Relaxed crystal structures

FeO (P42/mmc), relaxed in r2SCAN:
{"group": "P4_2/mmc", "cell": {"a": 2.94, "c": 5.306}, "sites": [["Fe", "2c", 0, 0.5, 0], ["O", "2e", 0, 0, 0.25]]}

FeO2 (Pbca), relaxed in r2SCAN:
{"group": "Pbca", "cell": {"a": 4.572, "b": 4.678, "c": 5.039}, "sites": [["Fe", "4a", 0, 0, 0], ["O", "8c", 0.3418, 0.3269, 0.3708]]}

CuFeS2 (P-42m), relaxed in r2SCAN:
{"group": "P-42m", "cell": {"a": 5.308, "c": 5.236}, "sites": [["Cu", "1a", 0, 0, 0], ["Cu", "1c", 0, 0, 0.5], ["Fe", "2e", 0.5, 0, 0], ["S", "4n", 0.2557, 0.2557, 0.2481]]}

CuFeS2 (Fmm2), relaxed in r2SCAN:
{"group": "Fmm2", "cell": {"a": 7.52, "b": 7.58, "c": 10.466}, "sites": [["Cu", "4a", 0, 0, 0], ["Cu", "4a", 0, 0, 0.255], ["Fe", "8b", 0.25, 0.25, 0.0089], ["S", "8d", 0.2513, 0, 0.1301], ["S", "8c", 0, 0.2593, 0.8873]]}

FeO (C2/c), relaxed in r2SCAN:
{"group": "C2/c", "cell": {"a": 4.184, "b": 4.181, "c": 5.304, "beta": 93.11}, "sites": [["Fe", "4c", 0.25, 0.25, 0], ["O", "4e", 0, 0.4835, 0.25]]}

FeSO4 (Cmcm), relaxed in r2SCAN:
{"group": "Cmcm", "cell": {"a": 5.266, "b": 7.983, "c": 6.578}, "sites": [["Fe", "4a", 0, 0, 0], ["S", "4c", 0, 0.3483, 0.25], ["O", "8f", 0, 0.2468, 0.0644], ["O", "8g", 0.232, 0.4565, 0.25]]}
